Relaxed structures from a DFT study of a free-standing 0.45 nm thick (110) film of MoSi2 (I4/mmm); 2 atomic layers

They can include metastable forms, forms that only their symmetry keeps from distorting, and reference structures, such as a clean host or a free molecule. Many lattices were held, and may come from another functional.

A film (2 Mo and 4 Si atoms), relaxed in PBEsol:
6
Lattice="4.5187 0 0 2.2478 3.9199 0 0 0 17.3" pbc="T T F"
Si 1.092 0.633 7.555
Mo 3.383 1.96 7.586
Si 5.674 3.287 7.555
Mo 0 0 9.714
Si 2.291 1.327 9.745
Si 4.475 2.593 9.745

A film (2 Mo and 4 Si atoms), relaxed in r2SCAN:
6
Lattice="4.5187 0 0 2.2478 3.9199 0 0 0 17.3" pbc="T T F"
Si 1.094 0.634 7.556
Mo 3.383 1.96 7.584
Si 5.673 3.286 7.556
Mo 0 0 9.716
Si 2.289 1.326 9.744
Si 4.477 2.594 9.744
